Relaxed surfaces of Sc4ZrP5 (Immm)

Miller indices refer to the conventional cell with roughly a = 3.7 Å, b = 5.3 Å, c = 18.8 Å. A slab's termination, or an adsorbate's site, needn't be the most stable one. Unless it was free, the lattice is the bulk crystal's, which may come from another functional.

A (010) slab (20 P, 16 Sc and 4 Zr atoms), relaxed in r2SCAN:
40
Lattice="3.7508 0 0 0 18.7715 0 0 0 22.956" pbc="T T F"
P 1.875 1.856 7.412
P 1.875 5.622 7.401
P 1.875 9.386 7.424
P 1.875 13.149 7.401
P 1.875 16.916 7.412
Sc 0 3.766 7.616
Sc 0 7.493 7.594
Sc 0 11.279 7.594
Sc 0 15.005 7.616
Zr 0 0 7.695
Sc 1.875 5.628 10.125
Zr 1.875 9.386 10.117
Sc 1.875 13.143 10.125
P 0 0 10.194
Sc 1.875 1.905 10.159
P 0 3.754 10.175
P 0 7.506 10.159
P 0 11.265 10.159
P 0 15.017 10.175
Sc 1.875 16.866 10.159
Zr 0 0 12.839
P 1.875 1.879 12.797
Sc 0 3.758 12.831
P 1.875 5.632 12.781
Sc 0 7.481 12.797
P 1.875 9.386 12.762
Sc 0 11.291 12.797
P 1.875 13.14 12.781
Sc 0 15.014 12.831
P 1.875 16.892 12.797
Sc 1.875 5.619 15.34
Zr 1.875 9.386 15.261
Sc 1.875 13.152 15.34
Sc 1.875 1.893 15.362
Sc 1.875 16.879 15.362
P 0 0 15.532
P 0 7.53 15.544
P 0 11.241 15.544
P 0 3.764 15.555
P 0 15.008 15.555

A (105) slab (20 P, 16 Sc and 4 Zr atoms), relaxed in r2SCAN:
40
Lattice="5.304 0 0 -2.652 13.2673 0 0 0 22.9831" pbc="T T F"
P 0 2.663 7.408
P 2.652 5.325 7.438
P 0 7.955 7.445
P 2.652 10.588 7.416
P 0 13.262 7.402
Sc 0 0.008 7.603
Sc 2.652 2.645 7.613
Sc 0 5.295 7.636
Sc 0 10.626 7.629
Zr 2.652 7.955 7.701
Sc 2.652 0.011 10.122
Sc 0 2.653 10.126
P 0 0.008 10.17
P 2.652 2.654 10.168
P 0 5.31 10.201
Zr 2.652 5.287 10.186
Sc 0 7.97 10.182
P 2.652 7.963 10.207
P 0 10.619 10.187
Sc 2.652 10.632 10.157
Sc 0 0.008 12.801
P 2.652 0.014 12.776
P 0 2.668 12.782
Zr 2.652 2.69 12.798
P 2.652 5.324 12.815
P 0 7.969 12.814
Sc 0 10.613 12.826
P 2.652 10.626 12.796
Sc 0 5.324 12.857
Sc 2.652 7.967 12.861
Zr 2.652 0.023 15.282
Sc 0 2.683 15.347
Sc 2.652 5.332 15.37
Sc 0 7.969 15.38
Sc 2.652 10.619 15.354
P 0 0.023 15.538
P 2.652 2.653 15.545
P 0 5.315 15.576
P 2.652 7.983 15.581
P 0 10.656 15.567
